Relaxed structures from a DFT study of interstitial Si at the 30° Shockley partial in Si (Fd-3m)

They can include metastable forms and reference structures, such as a clean host or a free molecule. Learned potentials proposed many of the starting structures, and made any amorphous part.

The defect in the dipole's cell (Si577, charge +2, net moment 1 μB), relaxed in r2SCAN:
577
Lattice="20.5541 -18.8822 0.9265 19.5229 18.8822 -0.7957 0 0 15.3992" pbc="T T T"
Si 11.991 9.028 -0.318
Si 27.565 9.826 -0.267
Si 16.497 5.888 -0.152
Si 25.38 6.672 -0.177
Si 25.36 9.022 -0.186
Si 14.231 9.806 -0.202
Si 14.258 12.173 -0.178
Si 16.548 3.532 -0.086
Si 23.224 3.531 -0.074
Si 23.169 5.885 -0.127
Si 18.722 6.667 -0.125
Si 18.704 9.024 -0.14
Si 20.928 9.806 -0.136
Si 20.938 12.164 -0.106
Si 16.499 12.948 -0.116
Si 23.156 12.95 -0.134
Si 23.193 15.307 -0.066
Si 21.016 2.742 -0.048
Si 16.561 15.308 -0.037
Si 18.801 16.105 -0.018
Si 12.375 -0.409 0.141
Si 18.912 -0.397 0.081
Si 14.548 0.391 0.068
Si 21.118 0.387 0.059
Si 12.42 -2.776 0.266
Si 25.757 -2.746 0.253
Si 28.088 -6.659 0.404
Si 10.286 -6.032 0.435
Si 10.281 -3.724 0.436
Si 30.328 -3.45 0.448
Si 30.325 -5.842 0.507
Si 8.046 -6.724 0.554
Si 5.875 -2.77 0.668
Si 32.599 -2.737 0.831
Si 5.952 -0.389 0.846
Si 3.786 0.413 0.941
Si 39.544 -0.408 1.066
Si 37.35 0.405 1.123
Si 4.066 2.767 1.166
Si 6.333 3.532 1.243
Si 32.821 -0.413 1.334
Si 6.377 5.897 1.321
Si 33.117 3.619 1.447
Si 33.133 5.958 1.486
Si 8.626 6.649 1.519
Si 30.915 2.86 1.643
Si 28.696 6.721 1.61
Si 28.686 9.059 1.631
Si 10.875 9.838 1.58
Si 9.183 -0.621 1.716
Si 10.948 2.696 1.68
Si 13.134 5.88 1.68
Si 26.502 5.898 1.736
Si 15.355 9.028 1.736
Si 24.251 9.801 1.748
Si 13.171 3.517 1.762
Si 26.542 3.544 1.791
Si 19.839 5.882 1.809
Si 15.365 6.666 1.758
Si 22.056 6.665 1.798
Si 22.035 9.019 1.786
Si 17.587 9.807 1.782
Si 17.606 12.167 1.812
Si 24.252 12.151 1.773
Si 19.835 12.952 1.827
Si 28.84 -0.387 1.938
Si 24.478 0.392 1.938
Si 17.676 2.745 1.862
Si 24.345 2.746 1.852
Si 19.894 3.527 1.866
Si 19.888 15.31 1.902
Si 22.111 16.108 1.881
Si 15.593 -0.398 2.041
Si 22.271 -0.4 1.975
Si 11.243 0.37 2.038
Si 17.799 0.392 2.002
Si 17.973 -16.109 2.105
Si 20.198 -15.316 2.084
Si 20.177 -3.533 2.113
Si 15.723 -2.752 2.128
Si 22.395 -2.752 2.118
Si 20.243 -12.957 2.156
Si 15.824 -12.151 2.21
Si 22.473 -12.176 2.171
Si 15.822 -9.802 2.234
Si 22.488 -9.815 2.2
Si 18.039 -9.022 2.196
Si 24.721 -9.039 2.246
Si 18.015 -6.669 2.182
Si 24.709 -6.676 2.223
Si 13.569 -5.903 2.244
Si 20.234 -5.888 2.171
Si 13.524 -3.549 2.193
Si 26.901 -3.528 2.218
Si 26.94 -5.891 2.301
Si 9.167 -2.881 2.327
Si 29.128 -2.711 2.302
Si 30.892 0.608 2.324
Si 29.2 -9.851 2.403
Si 11.386 -9.062 2.35
Si 11.373 -6.724 2.372
Si 31.45 -6.662 2.465
Si 6.94 -5.953 2.497
Si 6.959 -3.615 2.545
Si 33.699 -5.912 2.664
Si 33.751 -3.546 2.745
Si 7.253 0.369 2.697
Si 36.015 -2.777 2.82
Si 2.714 -0.405 2.856
Si 0.522 0.402 2.911
Si 36.293 -0.423 3.044
Si 34.14 0.405 3.169
Si 7.477 2.708 3.152
Si 34.205 2.78 3.323
Si 32.027 6.722 3.43
Si 9.746 3.435 3.537
Si 29.793 3.71 3.54
Si 9.751 5.826 3.478
Si 29.789 6.022 3.541
Si 11.991 9.029 3.533
Si 11.986 6.648 3.579
Si 27.578 9.815 3.582
Si 14.315 2.737 3.728
Si 27.653 2.767 3.713
Si 16.492 5.884 3.699
Si 23.178 5.885 3.72
Si 18.718 6.665 3.726
Si 25.389 6.676 3.669
Si 18.704 9.024 3.71
Si 25.366 9.027 3.662
Si 14.23 9.81 3.65
Si 20.927 9.807 3.713
Si 14.253 12.179 3.676
Si 20.943 12.166 3.742
Si 16.494 12.951 3.739
Si 23.165 12.952 3.713
Si 27.699 0.4 3.834
Si 21.022 2.743 3.8
Si 16.541 3.526 3.767
Si 23.23 3.53 3.774
Si 16.552 15.311 3.82
Si 23.214 15.311 3.78
Si 18.789 16.106 3.84
Si 18.952 -0.394 3.918
Si 25.525 -0.4 3.909
Si 14.437 0.388 3.949
Si 21.157 0.39 3.896
Si 21.281 -16.113 4.003
Si 23.521 -15.319 4.024
Si 19.055 -2.749 4.027
Si 12.223 -0.426 4.047
Si 16.889 -15.305 4.051
Si 23.578 -12.959 4.1
Si 16.921 -12.949 4.117
Si 19.141 -12.167 4.089
Si 19.147 -9.81 4.118
Si 21.371 -9.031 4.121
Si 21.35 -6.674 4.105
Si 16.902 -5.889 4.107
Si 23.576 -5.897 4.133
Si 16.846 -3.536 4.053
Si 23.523 -3.54 4.065
Si 12.413 -2.772 4.123
Si 25.744 -2.747 4.105
Si 25.819 -12.186 4.163
Si 12.508 -9.829 4.247
Si 25.844 -9.818 4.184
Si 14.713 -9.025 4.168
Si 14.691 -6.675 4.158
Si 28.084 -9.04 4.3
Si 28.091 -6.66 4.252
Si 10.243 -5.911 4.292
Si 10.222 -3.551 4.299
Si 30.344 -3.455 4.289
Si 8.043 -6.721 4.405
Si 30.33 -5.843 4.351
Si 5.916 -2.79 4.511
Si 6.127 -0.427 4.635
Si 32.627 -2.737 4.66
Si 3.917 0.394 4.746
Si 30.93 0.618 4.772
Si 32.983 -0.408 5.046
Si 39.498 -0.409 4.958
Si 37.309 0.4 5.023
Si 4.085 2.757 5.006
Si 6.346 3.522 5.078
Si 6.385 5.89 5.162
Si 33.133 3.621 5.265
Si 33.141 5.958 5.331
Si 30.932 2.878 5.381
Si 8.63 6.647 5.365
Si 10.874 9.84 5.43
Si 10.92 2.682 5.545
Si 13.124 5.869 5.533
Si 28.692 6.728 5.499
Si 28.686 9.064 5.501
Si 13.156 3.502 5.616
Si 26.538 3.549 5.635
Si 26.497 5.902 5.591
Si 15.359 6.659 5.609
Si 22.059 6.664 5.645
Si 15.354 9.022 5.584
Si 22.035 9.018 5.634
Si 17.587 9.803 5.632
Si 24.25 9.799 5.597
Si 24.248 12.148 5.627
Si 28.974 -0.363 5.698
Si 17.681 2.746 5.708
Si 24.341 2.747 5.707
Si 19.897 3.528 5.714
Si 19.842 5.883 5.656
Si 17.61 12.164 5.659
Si 19.838 12.951 5.674
Si 19.895 15.31 5.746
Si 22.121 16.109 5.723
Si 15.629 -0.398 5.847
Si 17.826 0.393 5.824
Si 24.437 0.393 5.826
Si 20.185 -15.315 5.939
Si 22.242 -0.401 5.852
Si 17.959 -16.113 5.96
Si 20.238 -12.957 6.009
Si 22.468 -12.172 6.024
Si 18.04 -9.022 6.047
Si 18.013 -6.669 6.036
Si 20.231 -5.89 6.024
Si 13.531 -3.553 6.041
Si 20.173 -3.535 5.965
Si 15.729 -2.752 5.97
Si 22.389 -2.754 5.97
Si 11.087 0.351 5.987
Si 15.828 -12.149 6.055
Si 15.824 -9.8 6.084
Si 22.488 -9.811 6.05
Si 24.721 -9.033 6.097
Si 24.714 -6.67 6.072
Si 13.575 -5.905 6.087
Si 26.948 -5.881 6.147
Si 26.914 -3.513 6.063
Si 29.15 -2.694 6.135
Si 11.386 -9.063 6.176
Si 11.377 -6.727 6.173
Si 29.201 -9.853 6.251
Si 31.445 -6.659 6.317
Si 9.142 -2.871 6.304
Si 6.934 -5.958 6.353
Si 6.942 -3.62 6.425
Si 33.691 -5.904 6.519
Si 33.734 -3.536 6.601
Si 7.088 0.398 6.649
Si 35.996 -2.769 6.677
Si 2.773 -0.404 6.661
Si 0.577 0.4 6.731
Si 36.17 -0.407 6.932
Si 9.139 -0.618 6.958
Si 33.974 0.419 7.045
Si 7.448 2.726 7.022
Si 34.166 2.783 7.17
Si 9.744 5.831 7.331
Si 32.029 6.723 7.275
Si 9.732 3.443 7.393
Si 29.837 3.573 7.368
Si 29.824 5.926 7.384
Si 11.982 6.649 7.429
Si 11.991 9.028 7.381
Si 27.567 9.823 7.435
Si 16.497 5.888 7.548
Si 25.38 6.674 7.52
Si 25.36 9.023 7.513
Si 14.231 9.806 7.497
Si 14.258 12.174 7.518
Si 27.824 0.422 7.62
Si 14.328 2.737 7.574
Si 27.655 2.77 7.554
Si 16.548 3.532 7.614
Si 23.225 3.532 7.626
Si 23.17 5.885 7.573
Si 18.722 6.666 7.575
Si 18.705 9.024 7.56
Si 20.928 9.806 7.563
Si 20.938 12.163 7.593
Si 23.157 12.95 7.565
Si 16.498 12.95 7.584
Si 23.194 15.307 7.634
Si 25.618 -0.396 7.726
Si 21.016 2.742 7.652
Si 16.558 15.311 7.661
Si 18.799 16.106 7.684
Si 21.29 -16.114 7.845
Si 12.376 -0.409 7.84
Si 18.912 -0.396 7.781
Si 14.548 0.391 7.767
Si 21.117 0.388 7.759
Si 16.865 -15.313 7.902
Si 23.529 -15.322 7.864
Si 23.582 -12.962 7.943
Si 19.134 -12.171 7.941
Si 16.838 -3.534 7.905
Si 23.528 -3.536 7.912
Si 19.047 -2.75 7.879
Si 25.753 -2.746 7.949
Si 16.911 -12.955 7.968
Si 25.824 -12.192 8.007
Si 19.146 -9.813 7.968
Si 25.845 -9.823 8.032
Si 14.708 -9.028 8.018
Si 21.371 -9.031 7.972
Si 14.681 -6.678 8.01
Si 21.354 -6.673 7.954
Si 16.893 -5.889 7.959
Si 23.58 -5.894 7.981
Si 12.42 -2.776 7.966
Si 12.493 -9.813 8.097
Si 28.083 -9.042 8.149
Si 28.086 -6.661 8.102
Si 10.287 -6.033 8.136
Si 10.281 -3.724 8.136
Si 30.325 -3.449 8.141
Si 30.322 -5.84 8.203
Si 8.047 -6.726 8.254
Si 5.876 -2.77 8.368
Si 32.597 -2.731 8.524
Si 5.952 -0.39 8.547
Si 3.786 0.412 8.642
Si 39.541 -0.408 8.778
Si 37.346 0.4 8.832
Si 4.066 2.766 8.865
Si 6.333 3.532 8.943
Si 32.844 -0.395 8.97
Si 6.377 5.897 9.02
Si 33.12 3.615 9.131
Si 33.136 5.955 9.182
Si 8.626 6.648 9.219
Si 30.904 2.907 9.33
Si 28.7 6.717 9.315
Si 28.688 9.057 9.335
Si 10.874 9.837 9.278
Si 9.183 -0.622 9.415
Si 10.948 2.696 9.38
Si 13.134 5.88 9.379
Si 26.502 5.903 9.435
Si 15.355 9.028 9.435
Si 24.251 9.8 9.447
Si 13.171 3.517 9.461
Si 26.546 3.551 9.484
Si 19.84 5.882 9.509
Si 15.365 6.666 9.457
Si 22.057 6.664 9.498
Si 22.036 9.018 9.485
Si 17.587 9.806 9.481
Si 17.607 12.166 9.51
Si 24.252 12.15 9.473
Si 19.835 12.952 9.526
Si 28.808 -0.386 9.621
Si 24.473 0.393 9.637
Si 17.677 2.745 9.561
Si 24.348 2.748 9.551
Si 19.895 3.526 9.566
Si 19.888 15.31 9.601
Si 22.112 16.108 9.581
Si 15.593 -0.398 9.741
Si 22.268 -0.4 9.677
Si 11.243 0.37 9.737
Si 17.799 0.392 9.703
Si 17.965 -16.113 9.8
Si 20.191 -15.318 9.782
Si 20.176 -3.534 9.813
Si 15.723 -2.752 9.828
Si 22.394 -2.753 9.817
Si 30.882 0.622 9.793
Si 20.24 -12.959 9.855
Si 15.824 -12.152 9.907
Si 22.47 -12.177 9.871
Si 15.822 -9.803 9.932
Si 22.487 -9.817 9.899
Si 18.039 -9.023 9.895
Si 24.719 -9.04 9.945
Si 18.015 -6.67 9.881
Si 24.707 -6.677 9.922
Si 13.569 -5.903 9.944
Si 20.233 -5.889 9.871
Si 13.524 -3.55 9.893
Si 26.895 -3.528 9.915
Si 26.939 -5.892 9.999
Si 9.168 -2.881 10.027
Si 29.121 -2.709 9.994
Si 29.199 -9.852 10.102
Si 11.387 -9.062 10.051
Si 11.373 -6.724 10.072
Si 31.448 -6.663 10.161
Si 6.94 -5.954 10.197
Si 6.959 -3.615 10.244
Si 33.697 -5.914 10.362
Si 33.743 -3.549 10.434
Si 7.254 0.369 10.396
Si 36.007 -2.777 10.519
Si 2.717 -0.406 10.559
Si 0.527 0.402 10.614
Si 36.261 -0.42 10.753
Si 34.095 0.41 10.854
Si 7.477 2.708 10.852
Si 34.197 2.783 11.017
Si 32.028 6.718 11.127
Si 9.747 3.435 11.236
Si 9.751 5.826 11.177
Si 11.991 9.028 11.232
Si 29.8 3.7 11.251
Si 29.793 6.016 11.251
Si 11.986 6.648 11.278
Si 14.229 9.809 11.349
Si 27.579 9.815 11.283
Si 14.315 2.737 11.427
Si 27.65 2.779 11.41
Si 16.492 5.884 11.398
Si 23.178 5.885 11.421
Si 18.718 6.665 11.425
Si 25.389 6.677 11.369
Si 18.704 9.023 11.409
Si 25.366 9.027 11.362
Si 20.928 9.807 11.413
Si 14.253 12.178 11.374
Si 20.944 12.165 11.441
Si 16.494 12.948 11.438
Si 23.165 12.952 11.413
Si 27.688 0.416 11.521
Si 21.023 2.743 11.499
Si 16.541 3.526 11.466
Si 23.231 3.53 11.473
Si 16.551 15.308 11.514
Si 23.215 15.31 11.479
Si 18.788 16.105 11.538
Si 18.952 -0.395 11.619
Si 25.52 -0.401 11.609
Si 14.436 0.388 11.649
Si 21.157 0.39 11.598
Si 21.28 -16.113 11.699
Si 16.887 -15.309 11.747
Si 23.52 -15.32 11.722
Si 19.055 -2.749 11.727
Si 12.223 -0.426 11.747
Si 16.917 -12.952 11.816
Si 23.577 -12.96 11.798
Si 19.138 -12.169 11.789
Si 19.146 -9.811 11.817
Si 21.37 -9.032 11.821
Si 21.35 -6.674 11.805
Si 16.902 -5.89 11.807
Si 23.576 -5.897 11.832
Si 16.846 -3.537 11.753
Si 23.522 -3.54 11.765
Si 12.413 -2.772 11.823
Si 25.743 -2.747 11.804
Si 25.819 -12.187 11.862
Si 12.508 -9.832 11.947
Si 25.842 -9.819 11.884
Si 14.713 -9.026 11.867
Si 14.691 -6.677 11.857
Si 28.082 -9.043 12
Si 28.086 -6.665 11.951
Si 10.243 -5.911 11.992
Si 10.222 -3.551 11.999
Si 30.323 -3.469 11.985
Si 8.043 -6.721 12.105
Si 30.325 -5.856 12.05
Si 5.917 -2.79 12.21
Si 30.859 0.598 12.212
Si 6.131 -0.428 12.334
Si 32.603 -2.78 12.358
Si 3.922 0.394 12.445
Si 32.913 -0.455 12.744
Si 39.497 -0.409 12.657
Si 37.305 0.406 12.714
Si 4.085 2.758 12.705
Si 6.347 3.522 12.777
Si 6.385 5.89 12.861
Si 33.138 3.606 12.97
Si 33.133 5.949 13.032
Si 30.946 2.815 13.109
Si 8.63 6.646 13.064
Si 10.873 9.838 13.13
Si 10.92 2.683 13.245
Si 13.124 5.87 13.233
Si 28.693 6.726 13.202
Si 28.686 9.063 13.202
Si 13.156 3.502 13.316
Si 26.538 3.551 13.337
Si 26.496 5.903 13.292
Si 15.358 6.659 13.308
Si 22.058 6.664 13.344
Si 15.354 9.023 13.284
Si 22.035 9.018 13.334
Si 17.587 9.803 13.331
Si 24.25 9.798 13.297
Si 24.248 12.148 13.327
Si 28.986 -0.367 13.386
Si 17.681 2.746 13.408
Si 24.341 2.747 13.408
Si 19.897 3.528 13.413
Si 19.842 5.883 13.356
Si 17.61 12.163 13.358
Si 19.839 12.95 13.373
Si 19.895 15.309 13.444
Si 22.121 16.108 13.421
Si 15.628 -0.399 13.546
Si 17.825 0.393 13.524
Si 24.442 0.393 13.53
Si 20.189 -15.314 13.636
Si 22.245 -0.401 13.553
Si 17.962 -16.107 13.657
Si 20.239 -12.955 13.707
Si 22.469 -12.17 13.723
Si 22.489 -9.809 13.75
Si 18.038 -9.025 13.747
Si 18.012 -6.671 13.735
Si 20.23 -5.89 13.724
Si 13.531 -3.553 13.741
Si 20.173 -3.535 13.665
Si 15.729 -2.752 13.67
Si 22.39 -2.754 13.671
Si 11.087 0.352 13.687
Si 15.823 -12.155 13.754
Si 15.82 -9.805 13.783
Si 24.723 -9.031 13.797
Si 24.716 -6.666 13.772
Si 13.574 -5.906 13.786
Si 26.952 -5.877 13.848
Si 26.916 -3.507 13.763
Si 29.159 -2.697 13.841
Si 11.387 -9.065 13.875
Si 11.377 -6.728 13.872
Si 29.2 -9.854 13.951
Si 31.442 -6.663 14.019
Si 9.142 -2.87 14.004
Si 6.934 -5.957 14.052
Si 6.941 -3.619 14.124
Si 33.69 -5.911 14.221
Si 33.731 -3.544 14.304
Si 7.089 0.398 14.348
Si 35.993 -2.785 14.373
Si 2.777 -0.404 14.357
Si 0.583 0.401 14.424
Si 36.178 -0.426 14.616
Si 31.47 0.459 14.649
Si 9.139 -0.618 14.659
Si 7.448 2.727 14.722
Si 33.991 0.487 14.792
Si 34.198 2.836 14.892
Si 9.744 5.831 15.031
Si 32.026 6.721 14.977
Si 9.732 3.444 15.093
Si 29.834 3.556 15.089
Si 29.824 5.918 15.084
Si 11.982 6.649 15.129
Si 27.844 0.423 15.332
Si 14.328 2.738 15.274
Si 27.65 2.768 15.257
Si 25.631 -0.397 15.428
Si 21.292 -16.113 15.543
Si 16.897 -15.289 15.605
Si 23.531 -15.321 15.563
Si 23.583 -12.961 15.642
Si 19.142 -12.161 15.64
Si 16.838 -3.535 15.605
Si 23.531 -3.533 15.613
Si 19.047 -2.75 15.579
Si 16.921 -12.936 15.668
Si 25.825 -12.191 15.707
Si 19.151 -9.805 15.668
Si 25.846 -9.822 15.731
Si 14.707 -9.03 15.718
Si 21.375 -9.027 15.672
Si 14.681 -6.68 15.71
Si 21.356 -6.669 15.654
Si 16.892 -5.889 15.658
Si 23.583 -5.891 15.681
Si 12.492 -9.815 15.797
Si 28.084 -9.041 15.849
